Relaxed point defects in Bi3VO7 (P-1)

Each is one defect in a periodic cell, named by the atoms that it adds and removes. Nearby atoms may have rearranged, and its site needn't be the most stable one. Unless it was free, the lattice is the bulk crystal's, which may come from another functional.

O in place of one Bi atom (Bi23O57V8, charge -3), loosely relaxed in r2SCAN:
88
Lattice="5.5054 -8.5269 0.0891 5.9641 8.5668 0.0122 0.7191 2.1506 14.0241" pbc="T T T"
O 3.649 -4.379 0.275
O 9.532 -2.503 0.792
Bi 1.6 -1.062 0.815
Bi 7.333 -1.091 0.833
O 4.303 -5.36 1.166
O 4.081 -2.012 1.246
O 3.069 0.549 1.222
O 11.397 0.326 1.318
O 5.915 0.64 1.314
O 8.679 0.598 1.337
O 5.088 3.408 1.26
V 4.261 -3.617 1.901
Bi 7.153 2.312 1.931
V 4.67 4.947 1.872
O 6.102 5.647 2.559
O 5.753 -3.541 2.769
Bi 4.075 -0.115 2.984
O 3.038 -3.782 3.106
O 7.55 -1.129 3.069
O 1.981 -0.971 3.135
Bi 10.064 0.086 3.062
O 3.54 4.754 3.178
O 5.518 -6.889 3.848
O 8.8 1.742 3.805
O 6.053 2.043 3.811
O 3.188 1.572 4.004
Bi 7.276 -2.724 4.34
Bi 7.476 5.947 4.385
Bi 4.409 3.007 4.922
Bi 10.137 3.036 4.898
O 6.018 7.449 5.348
O 5.848 -1.179 5.427
Bi 1.352 0.938 5.412
O 3.1 -1.422 5.494
O 8.785 -1.373 5.531
Bi 7.13 0.896 5.55
O 2.045 3.12 6.076
O 7.891 3.053 6.174
O 5.173 1.554 6.329
V 4.523 -1.739 6.426
O 10.807 1.666 6.417
V 4.695 6.864 6.366
O 4.945 5.231 6.548
O 4.714 -3.378 6.633
O 7.594 -3.056 7.733
O 7.814 5.43 7.659
V 7.514 -4.71 7.784
O 1.469 0.581 7.827
V 7.74 3.78 7.77
O 7.188 0.584 7.873
O 4.437 -0.944 7.994
O 10.107 -0.864 8.024
Bi 5.172 1.226 8.594
Bi 10.94 1.266 8.633
O 3.374 3.273 8.602
O 6.307 3.352 8.703
O 6.125 -5.157 8.775
O 9.052 3.27 8.773
Bi 2.157 -0.88 9.25
Bi 7.894 -0.824 9.337
Bi 4.584 -3.715 9.668
Bi 4.821 4.796 9.691
O 6.55 8.723 10.34
O 6.333 0.31 10.409
O 3.456 0.452 10.355
O 9.189 0.543 10.409
O 6.237 -2.649 10.811
O 6.484 5.606 10.991
O 4.534 3.264 11.071
O 10.364 3.324 11.116
Bi 2.482 2.244 11.165
O 9.176 6.064 11.21
O 8.929 -2.511 11.305
Bi 8.354 2.346 11.252
V 7.41 -2.743 12.093
Bi 5.214 -0.147 12.214
V 7.752 5.794 12.16
Bi 5.462 8.375 12.211
O 7.299 -4.296 12.823
O 6.709 10.043 12.771
O 6.383 1.528 12.931
O 3.6 1.604 12.882
O 9.408 1.599 12.963
O 7.343 7.207 13.046
O 7.071 -1.387 13.083
O 7.865 4.36 13.091
Bi 5.14 3.198 13.531
Bi 10.996 3.237 13.595

O in place of one Bi atom (Bi23O57V8, charge -5), loosely relaxed in r2SCAN:
88
Lattice="5.5054 -8.5269 0.0891 5.9641 8.5668 0.0122 0.7191 2.1506 14.0241" pbc="T T T"
O 3.687 -2.553 0.635
Bi 1.547 -1.134 0.653
O 4.285 6.106 0.738
Bi 7.357 -1.136 0.962
O 4.817 -5.148 1.206
O 2.982 0.527 1.209
O 4.99 3.348 1.188
O 5.715 -7.897 1.287
O 5.973 0.521 1.27
O 8.788 0.564 1.277
V 4.415 -3.592 1.817
V 4.72 4.887 1.877
Bi 6.846 -6.23 2.017
Bi 7.064 2.251 1.952
O 5.887 -2.867 2.39
O 6.18 5.281 2.716
O 2.006 -1.094 2.92
O 3.447 4.734 3.05
Bi 3.969 -0.017 3.126
Bi 10.061 0.171 3.081
O 3.357 -3.749 3.159
O 7.877 -1.037 3.157
O 5.553 -6.708 3.698
O 3.078 1.771 3.739
O 6.003 1.831 3.747
O 8.78 1.796 3.679
Bi 7.315 -2.662 4.369
Bi 7.59 6.034 4.419
Bi 4.445 3.04 4.904
Bi 10.27 2.951 5.127
O 5.934 7.314 5.161
O 3.175 -1.059 5.26
O 5.911 -1.156 5.399
Bi 7.371 0.973 5.562
O 8.683 -1.613 5.748
O 2.602 3.836 6.047
O 7.676 3.189 6.108
O 9.793 1.178 6.161
V 4.475 -1.569 6.294
O 5.122 1.531 6.277
V 4.776 6.715 6.326
O 4.373 -3.21 6.369
O 5.085 5.085 6.492
O 5.852 -5.677 6.834
O 7.681 5.569 7.545
V 7.275 -4.794 7.653
V 7.717 3.916 7.701
O 1.532 0.509 7.76
O 4.354 -0.875 7.919
O 7.211 0.659 7.851
O 4.799 7.407 7.927
O 6.839 -3.211 8.008
Bi 11.013 1.3 8.172
Bi 5.153 1.202 8.479
O 9.162 3.469 8.542
O 3.174 3.301 8.676
O 6.379 3.391 8.733
Bi 2.121 -0.902 9.173
Bi 7.952 -0.869 9.177
O 6.157 -5.482 9.307
Bi 4.755 4.724 9.604
Bi 4.789 -3.904 9.751
O 3.446 0.518 10.204
O 6.255 -0.054 10.272
O 9.135 0.483 10.344
O 6.715 8.874 10.449
Bi 2.278 2.191 10.882
O 4.511 3.252 11.049
O 6.505 5.597 11.035
O 8.694 -2.521 11.057
Bi 8.092 2.141 11.173
O 9.961 3.299 11.167
O 3.252 -2.375 11.293
O 6.173 -3.628 11.615
Bi 5.075 -0.206 12.154
V 7.782 5.86 12.177
Bi 5.488 8.403 12.164
V 7.535 -2.815 12.32
O 6.255 1.471 12.786
O 3.479 1.605 12.843
O 6.474 10.181 12.801
O 9.191 1.597 12.931
O 7.001 -1.316 12.954
O 7.33 7.305 13.04
O 8.035 4.491 13.184
Bi 4.958 3.181 13.336
Bi 10.608 3.298 13.357
O 2.718 4.695 13.421

O in place of one Bi atom (Bi23O57V8, charge -2, atomic moments summing to 0.9 μB), loosely relaxed in r2SCAN:
88
Lattice="5.5054 -8.5269 0.0891 5.9641 8.5668 0.0122 0.7191 2.1506 14.0241" pbc="T T T"
O 3.54 -4.783 0.495
O 9.52 -2.495 0.795
Bi 1.554 -1.061 0.82
Bi 7.344 -1.09 0.867
O 4.694 -5.265 1.05
O 4.255 -2.145 1.162
O 3.087 0.485 1.216
O 11.391 0.326 1.307
O 5.899 0.629 1.315
O 8.672 0.62 1.322
O 5.066 3.421 1.271
Bi 7.1 2.302 1.936
V 4.646 4.958 1.883
V 4.343 -3.596 1.994
O 6.071 5.657 2.587
O 3.013 -3.788 3.047
O 5.695 -3.538 3.021
Bi 4.059 -0.065 3.033
O 7.535 -1.129 3.088
O 1.983 -0.981 3.114
Bi 10.067 0.14 3.059
O 3.513 4.764 3.185
O 5.495 -6.833 3.847
O 8.793 1.807 3.75
O 6.014 2.026 3.802
O 3.175 1.605 3.989
Bi 7.466 5.967 4.394
Bi 7.347 -2.665 4.451
Bi 4.402 3.041 4.919
Bi 10.116 3.076 4.934
O 3.13 -1.404 5.445
Bi 1.327 0.975 5.438
O 6.056 7.47 5.363
O 5.878 -1.138 5.469
O 8.818 -1.273 5.554
Bi 7.131 0.92 5.562
O 2.03 3.145 6.06
O 7.872 3.088 6.158
O 5.172 1.578 6.324
V 4.528 -1.719 6.422
O 10.786 1.666 6.42
V 4.726 6.893 6.377
O 4.931 5.25 6.493
O 4.741 -3.355 6.619
O 7.614 -3.062 7.747
O 7.823 5.445 7.676
V 7.513 -4.717 7.783
O 1.467 0.593 7.815
V 7.738 3.792 7.769
O 7.203 0.604 7.86
O 4.407 -0.925 7.986
O 10.15 -0.889 8.056
Bi 5.18 1.255 8.582
O 3.38 3.243 8.568
Bi 10.943 1.283 8.659
O 9.056 3.257 8.745
O 6.311 3.366 8.707
O 6.128 -5.166 8.776
Bi 2.165 -0.879 9.233
Bi 7.905 -0.834 9.315
Bi 4.575 -3.721 9.669
Bi 4.795 4.805 9.685
O 6.583 8.764 10.348
O 6.361 0.322 10.397
O 3.484 0.446 10.351
O 9.205 0.512 10.412
O 6.204 -2.685 10.82
O 6.42 5.681 10.969
O 4.524 3.268 11.064
O 10.351 3.295 11.102
Bi 2.481 2.228 11.158
Bi 8.319 2.304 11.24
O 9.152 6.026 11.2
O 8.902 -2.488 11.283
V 7.391 -2.766 12.09
V 7.711 5.774 12.131
Bi 5.194 -0.11 12.158
Bi 5.451 8.331 12.177
O 7.309 -4.326 12.81
O 6.699 10.005 12.772
O 6.381 1.534 12.901
O 3.6 1.583 12.874
O 9.415 1.564 12.942
O 7.79 4.32 13.037
O 7.009 -1.435 13.098
O 7.363 7.176 13.057
Bi 5.134 3.197 13.524
Bi 10.975 3.157 13.504

O in place of one Bi atom (Bi23O57V8, charge -4, atomic moments summing to 0.9 μB), loosely relaxed in r2SCAN:
88
Lattice="5.5054 -8.5269 0.0891 5.9641 8.5668 0.0122 0.7191 2.1506 14.0241" pbc="T T T"
O 3.69 -2.57 0.636
Bi 1.547 -1.142 0.638
O 4.303 6.088 0.728
Bi 7.327 -1.12 0.923
O 4.816 -5.16 1.222
O 2.977 0.52 1.211
O 5.01 3.325 1.197
O 5.707 -7.905 1.258
O 5.955 0.537 1.284
O 8.784 0.565 1.256
V 4.412 -3.6 1.828
Bi 7.026 2.271 1.927
V 4.729 4.88 1.874
Bi 6.814 -6.237 2.015
O 5.886 -2.872 2.39
O 6.188 5.269 2.709
O 1.991 -1.1 2.927
O 7.874 -1.028 3.134
Bi 3.928 -0.025 3.141
Bi 10.044 0.127 3.053
O 3.458 4.739 3.051
O 3.361 -3.76 3.18
O 5.548 -6.733 3.702
O 8.817 1.734 3.765
O 3.071 1.78 3.757
O 6.011 1.888 3.76
Bi 7.316 -2.641 4.355
Bi 7.58 6.025 4.424
Bi 4.418 3.063 4.899
Bi 10.262 2.931 5.119
O 5.914 7.323 5.146
O 3.16 -1.073 5.276
O 5.895 -1.138 5.387
Bi 7.263 0.974 5.543
O 8.681 -1.578 5.75
O 7.68 3.186 6.116
O 2.595 3.903 6.061
V 4.47 -1.576 6.3
O 9.831 1.186 6.305
O 5.105 1.541 6.269
V 4.769 6.764 6.334
O 4.399 -3.219 6.361
O 5.066 5.142 6.54
O 5.879 -5.689 6.829
O 7.706 5.558 7.562
V 7.276 -4.797 7.656
O 1.504 0.471 7.739
V 7.723 3.905 7.708
O 7.16 0.625 7.819
O 4.352 -0.884 7.927
O 4.817 7.495 7.942
O 6.823 -3.237 8.098
Bi 11.041 1.295 8.167
Bi 5.147 1.202 8.494
O 9.165 3.434 8.555
O 3.135 3.256 8.688
O 6.374 3.386 8.735
Bi 2.121 -0.931 9.198
Bi 7.979 -0.834 9.154
O 6.088 -5.561 9.306
Bi 4.756 4.728 9.61
Bi 4.774 -3.894 9.745
O 9.23 0.621 10.136
O 3.446 0.5 10.201
O 6.349 0.048 10.323
O 6.692 8.856 10.412
Bi 2.325 2.188 10.896
O 4.502 3.246 11.046
O 6.462 5.608 11.008
O 8.751 -2.462 11.079
Bi 8.126 2.174 11.139
O 9.973 3.326 11.189
O 9.177 6.151 11.259
O 6.214 -3.591 11.55
Bi 5.132 -0.199 12.185
V 7.751 5.834 12.151
Bi 5.501 8.377 12.155
V 7.563 -2.799 12.305
O 3.488 1.598 12.84
O 6.5 10.142 12.806
O 6.267 1.473 12.86
O 9.212 1.556 12.893
O 7.02 -1.314 12.978
O 7.328 7.286 13.018
O 7.972 4.466 13.157
Bi 4.96 3.189 13.363
Bi 10.65 3.261 13.37
O 2.715 4.683 13.397

O in place of one Bi atom (Bi23O57V8, charge -6, atomic moments summing to 0.9 μB), loosely relaxed in r2SCAN:
88
Lattice="5.5054 -8.5269 0.0891 5.9641 8.5668 0.0122 0.7191 2.1506 14.0241" pbc="T T T"
O 3.7 -2.565 0.608
Bi 1.565 -1.114 0.638
O 4.268 6.095 0.762
Bi 7.366 -1.177 0.982
O 4.823 -5.152 1.19
O 2.998 0.548 1.212
O 4.959 3.342 1.198
O 5.731 -7.902 1.287
O 5.984 0.488 1.259
O 8.793 0.534 1.278
V 4.408 -3.603 1.802
V 4.696 4.873 1.894
Bi 6.864 -6.242 2.034
Bi 7.076 2.205 2.004
O 5.862 -2.881 2.398
O 6.149 5.272 2.746
O 2.015 -1.1 2.913
O 3.325 -3.763 3.117
Bi 3.991 0.018 3.14
Bi 10.05 0.18 3.095
O 3.411 4.721 3.062
O 7.884 -1.077 3.168
O 5.544 -6.695 3.689
O 5.969 1.743 3.741
O 3.055 1.783 3.734
O 8.746 1.773 3.676
Bi 7.302 -2.706 4.42
Bi 7.611 6.028 4.401
Bi 4.347 3.106 4.978
Bi 10.288 2.954 5.139
O 5.944 7.3 5.164
O 3.18 -1.057 5.264
O 5.91 -1.131 5.425
Bi 7.334 0.982 5.544
O 8.691 -1.618 5.743
O 2.565 3.869 5.939
O 9.771 1.161 6.14
O 7.668 3.2 6.105
V 4.474 -1.561 6.302
O 5.102 1.558 6.291
V 4.783 6.708 6.325
O 4.4 -3.208 6.362
O 5.079 5.075 6.513
O 5.836 -5.7 6.775
O 7.698 5.576 7.551
V 7.221 -4.762 7.691
V 7.727 3.922 7.697
O 1.537 0.521 7.757
O 4.346 -0.875 7.928
O 7.207 0.654 7.853
O 4.833 7.404 7.914
O 6.899 -3.157 8.135
Bi 11.011 1.319 8.143
Bi 5.15 1.211 8.478
O 9.175 3.475 8.531
O 3.234 3.261 8.709
O 6.392 3.4 8.731
Bi 2.11 -0.885 9.176
Bi 7.955 -0.887 9.167
O 6.146 -5.481 9.282
Bi 4.732 4.702 9.54
Bi 4.801 -3.884 9.757
O 3.452 0.527 10.203
O 6.26 -0.104 10.277
O 9.143 0.487 10.356
O 6.712 8.876 10.452
Bi 2.34 2.259 10.807
O 8.678 -2.529 11.049
O 6.524 5.617 11.02
O 4.532 3.285 11.062
Bi 8.1 2.152 11.165
O 9.973 3.308 11.168
O 3.267 -2.361 11.282
O 6.168 -3.616 11.625
Bi 5.488 8.404 12.148
Bi 5.084 -0.203 12.156
V 7.791 5.869 12.166
V 7.54 -2.81 12.32
O 6.263 1.476 12.752
O 3.495 1.623 12.84
O 6.46 10.168 12.838
O 9.182 1.602 12.93
O 7.01 -1.313 12.965
O 7.332 7.312 13.042
O 8.035 4.485 13.16
Bi 4.978 3.185 13.333
Bi 10.606 3.287 13.367
O 2.736 4.703 13.413

V in place of one O atom (Bi24O55V9, charge +1), loosely relaxed in r2SCAN:
88
Lattice="5.5054 -8.5269 0.0891 5.9641 8.5668 0.0122 0.7191 2.1506 14.0241" pbc="T T T"
Bi 7.08 -1.162 0.61
O 9.443 -2.509 0.713
Bi 1.351 -1.034 0.763
O 4.578 -4.831 0.936
O 5.866 0.642 1.222
O 8.638 0.46 1.267
O 3.074 0.623 1.32
O 5.148 3.479 1.275
Bi 6.957 -5.132 1.352
O 4.584 -2.022 1.379
V 4.616 5.021 1.834
Bi 7.059 2.322 1.87
V 4.374 -3.589 2.072
O 5.955 5.906 2.505
V 1.496 1.122 2.57
Bi 4.381 -0.102 2.929
O 8.851 4.751 2.938
O 7.441 -1.171 3.091
O 2.088 -0.889 3.126
Bi 9.503 -0.29 3.111
O 3.457 4.776 3.103
O 5.647 -3.853 3.269
O 5.651 -6.943 3.634
O 5.847 1.871 3.705
O 3.047 1.503 3.848
O 8.776 1.549 3.881
Bi 7.457 5.996 4.268
Bi 7.244 -2.706 4.564
Bi 4.252 2.987 4.833
Bi 10.079 2.953 4.925
O 8.796 -1.202 5.429
O 6.032 7.431 5.414
O 5.738 -1.269 5.459
Bi 6.98 0.882 5.545
O 2.967 -1.418 5.608
Bi 1.431 0.777 5.739
O 2.119 3.03 6.148
O 7.923 3.021 6.129
O 4.983 1.529 6.255
V 4.651 6.881 6.345
O 10.887 1.597 6.356
O 4.723 5.232 6.449
V 4.391 -1.83 6.472
O 4.5 -3.488 6.591
O 7.362 -3.048 7.567
V 7.721 3.751 7.739
O 7.598 5.398 7.711
V 7.459 -4.69 7.794
O 7.042 0.552 7.8
O 1.458 0.528 7.912
O 10.015 -0.904 8.026
O 4.324 -1.054 8.057
Bi 5.047 1.185 8.512
O 6.314 3.185 8.646
Bi 10.839 1.234 8.689
O 3.322 3.468 8.697
O 6.075 -5.226 8.759
O 9.055 3.318 8.76
Bi 7.81 -0.873 9.21
Bi 2.113 -0.921 9.369
Bi 4.646 -3.755 9.721
Bi 4.987 4.77 9.655
O 9.034 0.581 10.236
O 6.178 0.218 10.317
O 3.36 0.523 10.403
O 6.444 8.754 10.355
O 6.47 -3.317 11.005
O 9.106 -2.344 11.045
Bi 8.078 2.304 11.046
Bi 2.464 2.336 11.108
O 4.474 3.27 11.054
O 6.767 5.024 11.117
O 10.143 3.303 11.152
O 3.319 -2.381 11.284
V 7.708 -2.671 12.019
Bi 5.124 -0.119 12.149
V 7.881 5.75 12.224
Bi 5.323 8.382 12.226
O 7.155 -1.199 12.698
O 6.27 1.581 12.845
O 7.163 7.172 12.847
O 3.451 1.73 12.924
O 9.109 1.665 12.861
O 6.416 10.079 12.984
O 2.646 4.707 13.151
Bi 4.939 3.282 13.425
Bi 10.536 3.272 13.416
O 8.309 4.579 13.431

V in place of one O atom (Bi24O55V9, charge +3), loosely relaxed in r2SCAN:
88
Lattice="5.5054 -8.5269 0.0891 5.9641 8.5668 0.0122 0.7191 2.1506 14.0241" pbc="T T T"
Bi 7.139 -1.152 0.558
Bi 1.394 -0.914 0.633
O 4.734 -4.894 1.004
O 9.743 -2.345 0.981
O 5.148 3.447 1.11
O 8.635 0.521 1.241
O 5.938 0.633 1.208
Bi 6.96 -5.239 1.305
O 4.723 -2.036 1.389
O 3.142 0.526 1.357
Bi 7.119 2.368 1.84
V 4.583 4.852 1.928
V 4.449 -3.578 2.1
V 1.557 0.962 2.804
O 2.914 -3.717 2.867
Bi 4.611 -0.024 2.886
O 3.152 4.444 2.855
O 1.588 -0.899 3.041
O 7.477 -1.184 3.067
Bi 9.507 -0.288 3.058
O 5.74 5.277 3.127
O 5.665 -3.833 3.327
O 5.67 -6.926 3.634
O 5.821 1.84 3.642
O 3.025 1.538 3.726
O 8.769 1.562 3.842
Bi 7.487 5.975 4.391
Bi 7.289 -2.724 4.554
Bi 4.275 3.043 4.837
Bi 10.036 2.948 4.951
O 5.829 -1.266 5.441
O 3.076 -1.239 5.406
O 8.869 -1.199 5.378
Bi 7.012 0.895 5.551
O 6.114 7.38 5.581
Bi 1.399 0.793 5.871
O 7.901 3.046 6.094
O 5.003 1.572 6.213
O 2.189 3.02 6.17
V 4.405 -1.752 6.382
O 10.854 1.593 6.381
V 4.65 6.851 6.37
O 4.398 -3.414 6.484
O 4.679 5.19 6.45
O 7.343 -3.037 7.537
V 7.699 3.773 7.717
O 7.616 5.422 7.672
V 7.46 -4.67 7.805
O 7.034 0.564 7.79
O 4.298 -0.997 7.972
O 9.957 -0.914 8.037
O 1.437 0.568 7.991
Bi 5.042 1.201 8.491
O 6.292 3.231 8.632
O 6.053 -5.197 8.726
O 9.032 3.311 8.72
Bi 10.78 1.209 8.764
O 3.281 3.514 8.782
Bi 7.779 -0.886 9.196
Bi 2.113 -0.924 9.398
Bi 4.595 -3.744 9.647
Bi 4.983 4.809 9.682
O 9.002 0.562 10.232
O 6.176 0.265 10.307
O 3.357 0.539 10.396
O 6.381 8.66 10.378
O 6.363 -3.176 10.975
Bi 8.052 2.284 11.018
O 9.03 -2.395 11.091
Bi 2.505 2.389 11.056
O 4.522 3.278 11.075
O 10.127 3.315 11.093
O 6.73 5.132 11.171
O 3.323 -2.379 11.264
V 7.616 -2.675 12.033
Bi 5.116 -0.105 12.118
V 7.907 5.79 12.241
Bi 5.41 8.363 12.314
O 7.138 -1.2 12.757
O 9.135 1.683 12.83
O 6.294 1.584 12.852
O 3.477 1.739 12.902
O 7.294 7.254 12.889
O 6.454 10.146 12.913
O 7.949 -3.931 13.214
Bi 10.517 3.326 13.32
Bi 4.984 3.285 13.412
O 8.335 4.593 13.435

V in place of one O atom (Bi24O55V9, charge +5), loosely relaxed in r2SCAN:
88
Lattice="5.5054 -8.5269 0.0891 5.9641 8.5668 0.0122 0.7191 2.1506 14.0241" pbc="T T T"
Bi 1.822 -1.733 0.528
Bi 7.136 -1.163 0.59
O 9.432 -2.468 0.758
O 3.98 -2.389 0.803
O 4.049 -5.22 0.901
O 0.138 0.15 0.979
O 8.5 0.532 1.249
O 5.765 0.627 1.206
O 4.995 3.42 1.18
O 2.941 0.762 1.274
Bi 2.079 3.036 1.528
V 4.308 -3.82 1.797
V 4.687 5.023 1.783
Bi 6.96 2.339 1.872
V 1.075 0.683 2.284
O 6.242 5.642 2.266
O 5.936 -3.815 2.457
O 1.962 -0.868 2.929
O 7.378 -1.113 3.027
Bi 4.28 0.209 2.958
O 3.158 -3.758 3.09
Bi 9.431 -0.272 3.101
O 3.675 4.95 3.207
O 5.576 -7.203 3.602
O 2.979 1.888 3.628
O 5.765 1.887 3.668
O 8.679 1.569 3.848
Bi 7.475 6.021 4.252
Bi 7.188 -2.71 4.384
Bi 4.265 3.1 4.944
Bi 9.923 2.98 4.95
O 8.734 -1.329 5.341
O 2.964 -1.276 5.398
O 5.751 -1.259 5.389
O 6.002 7.421 5.36
Bi 6.939 0.818 5.531
Bi 1.355 0.848 5.677
O 7.977 3.073 6.113
O 4.944 1.469 6.201
O 2.186 3.045 6.196
V 4.341 -1.765 6.344
O 10.854 1.63 6.345
V 4.616 6.87 6.295
O 4.371 -3.424 6.418
O 4.742 5.239 6.541
O 7.265 -3.032 7.593
V 7.755 3.825 7.731
O 7.629 5.47 7.689
V 7.449 -4.663 7.824
O 1.333 0.493 7.844
O 7.084 0.512 7.765
O 4.27 -1.011 7.937
O 9.934 -0.856 7.938
Bi 5.074 1.15 8.481
Bi 10.807 1.248 8.608
O 6.336 3.266 8.626
O 6.086 -5.256 8.76
O 9.071 3.396 8.771
O 3.285 3.558 8.824
Bi 7.783 -0.957 9.139
Bi 2.067 -0.914 9.304
Bi 5.039 4.806 9.618
Bi 4.673 -3.759 9.74
O 6.235 0.195 10.242
O 3.352 0.571 10.233
O 9.043 0.455 10.387
O 6.34 8.685 10.36
Bi 2.616 2.407 10.963
O 4.593 3.285 11.041
O 6.521 -3.174 11.078
Bi 8.151 2.3 11.092
O 3.321 -2.383 11.227
O 9.172 -2.246 11.228
O 10.191 3.333 11.192
O 6.598 5.574 11.308
Bi 10.4 -0.388 11.955
Bi 5.212 -0.152 12.096
V 7.719 -2.643 12.175
V 7.972 5.881 12.293
O 3.544 1.586 12.829
O 6.374 1.564 12.785
O 7.196 -1.194 12.913
O 9.249 1.566 12.852
O 7.715 7.313 13.21
O 8.358 4.442 13.269
O 2.602 4.682 13.26
Bi 5.009 3.231 13.388
Bi 10.383 3.495 13.535

V in place of one O atom (Bi24O55V9, charge +7), loosely relaxed in r2SCAN:
88
Lattice="5.5054 -8.5269 0.0891 5.9641 8.5668 0.0122 0.7191 2.1506 14.0241" pbc="T T T"
O 3.831 -2.588 0.538
Bi 1.472 -1.176 0.751
Bi 7.41 -1.131 0.816
O 4.368 6.217 0.848
O 5.949 0.519 0.886
O 4.95 3.297 0.961
O 2.882 0.571 1.228
O 4.81 -5.251 1.255
O 8.786 0.594 1.343
O 5.667 -7.938 1.456
V 4.407 -3.671 1.803
Bi 6.915 2.247 1.757
V 4.624 4.797 1.809
Bi 6.857 -6.221 2.135
O 5.819 -3.003 2.533
O 5.993 5.013 2.819
O 3.264 4.565 2.853
O 3.222 -3.824 3.046
O 1.867 -1.116 3.019
O 7.713 -1.023 3.028
Bi 3.899 -0.202 3.062
Bi 9.786 -0.113 3.182
O 5.89 1.713 3.675
O 2.969 1.587 3.779
O 5.688 -6.608 3.93
O 8.76 1.567 4.019
Bi 7.255 -2.655 4.297
Bi 7.524 5.818 4.342
Bi 4.299 3.047 4.749
Bi 10.014 3.032 5.016
O 3.138 -1.309 5.204
O 8.858 -1.274 5.364
O 5.841 -1.206 5.384
Bi 6.984 0.901 5.369
O 6.105 7.351 5.404
Bi 1.306 0.869 5.499
O 2.239 3.117 6.099
O 4.911 1.519 6.18
V 4.413 -1.735 6.291
O 7.843 2.938 6.34
O 4.732 5.127 6.296
V 4.687 6.777 6.273
O 4.462 -3.376 6.498
O 10.858 1.609 6.456
O 7.425 -2.878 7.573
V 7.524 -4.567 7.693
O 3.994 -0.983 7.832
V 7.73 3.647 7.919
O 7.312 5.232 7.88
O 10.023 -1.074 8.032
O 1.675 0.791 7.99
Bi 4.057 1.214 8.162
O 6.088 -5.08 8.591
Bi 10.958 1.517 8.638
O 3.329 3.587 8.637
O 9.215 3.486 8.78
Bi 8.138 -1.32 9.115
O 6.497 2.832 9.08
O 5.975 0.076 9.329
Bi 7.823 7.634 9.396
Bi 4.797 -3.489 9.588
Bi 5.046 4.749 9.825
O 8.398 0.873 10.036
V 6.746 1.336 10.118
O 3.262 0.408 10.445
O 6.378 8.89 10.429
O 6.552 -2.846 10.849
O 9.144 -2.211 10.908
O 10.653 3.575 11.111
O 9.149 6.209 11.131
Bi 2.32 2.267 11.229
O 4.384 3.325 11.158
O 6.503 5.489 11.441
Bi 8.685 3.041 11.536
O 6.257 1.31 11.77
V 7.761 -2.63 12.068
Bi 4.709 -0.261 12.28
V 7.904 5.949 12.312
Bi 5.514 8.491 12.425
O 3.591 1.529 12.901
O 9.514 1.707 12.926
O 6.764 10.178 12.949
O 7.31 -1.31 12.956
O 2.576 4.491 12.968
O 7.589 7.427 13.096
O 8.46 4.579 13.27
Bi 4.767 3.443 13.481
Bi 11.03 3.422 13.865

V in place of one O atom (Bi24O55V9, charge -1, atomic moments summing to 1.8 μB), loosely relaxed in r2SCAN:
88
Lattice="5.5054 -8.5269 0.0891 5.9641 8.5668 0.0122 0.7191 2.1506 14.0241" pbc="T T T"
Bi 5.078 -7.408 0.322
Bi 7.093 -1.135 0.587
Bi 1.675 -1.25 0.704
O 9.634 -2.304 0.849
O 4.758 -4.819 0.957
O 4.767 3.423 1.063
O 5.694 0.6 1.217
O 3.063 0.463 1.297
O 8.304 0.572 1.304
Bi 7.087 -4.92 1.375
O 4.519 -2.033 1.386
Bi 6.943 2.282 1.722
V 4.559 4.933 1.829
V 4.422 -3.579 2.111
V 1.44 1.057 2.428
O 6.012 5.331 2.635
O 2.934 -3.8 2.925
Bi 9.545 -0.125 2.942
Bi 4.401 -0.037 2.941
O 3.31 4.702 3.035
O 7.382 -1.172 3.097
O 1.778 -0.916 3.102
O 5.692 -3.801 3.295
O 5.769 1.843 3.612
O 2.968 1.575 3.682
O 8.788 1.68 3.801
O 5.651 -7.023 3.899
Bi 7.443 5.949 4.345
Bi 7.293 -2.607 4.616
Bi 4.179 2.997 4.799
Bi 10.184 2.917 4.892
O 3.051 -1.412 5.427
O 5.791 -1.199 5.521
O 8.757 -1.091 5.54
Bi 6.99 0.97 5.53
O 6.037 7.401 5.453
Bi 1.326 0.775 5.672
O 2.078 3.064 6.047
O 7.806 3.078 6.135
O 4.946 1.555 6.217
O 4.621 5.229 6.349
V 4.395 -1.769 6.441
O 10.822 1.581 6.435
V 4.623 6.891 6.371
O 4.539 -3.411 6.606
O 7.4 -3.044 7.573
O 7.512 5.483 7.613
V 7.483 -4.698 7.727
V 7.679 3.832 7.728
O 6.993 0.595 7.754
O 1.386 0.488 7.929
O 4.19 -0.963 7.998
O 10.053 -0.965 8.073
Bi 5.006 1.224 8.517
O 3.358 3.397 8.555
O 6.112 -5.228 8.691
O 6.315 3.248 8.686
O 9.067 3.471 8.685
Bi 10.838 1.317 8.76
Bi 7.793 -0.834 9.164
Bi 2.051 -0.949 9.342
Bi 4.886 4.79 9.629
Bi 4.706 -3.804 9.806
O 8.981 0.627 10.142
O 6.086 0.109 10.238
O 3.324 0.463 10.406
O 6.53 8.912 10.47
O 10.431 3.022 10.94
O 9.057 -2.224 10.996
O 6.519 5.694 11.005
O 6.564 -3.434 11.08
O 4.427 3.332 11.06
Bi 2.197 2.129 11.193
Bi 8.377 2.372 11.215
O 9.256 5.865 11.383
V 7.75 -2.648 12.034
Bi 5.112 -0.126 12.098
V 7.742 5.759 12.232
Bi 5.38 8.396 12.369
O 7.106 -1.216 12.701
O 9.202 1.324 12.846
O 6.286 1.546 12.806
O 3.508 1.628 12.879
O 6.745 9.935 13.002
O 7.452 7.185 13.115
O 7.619 4.359 13.239
O 2.83 4.871 13.234
Bi 4.978 3.285 13.335
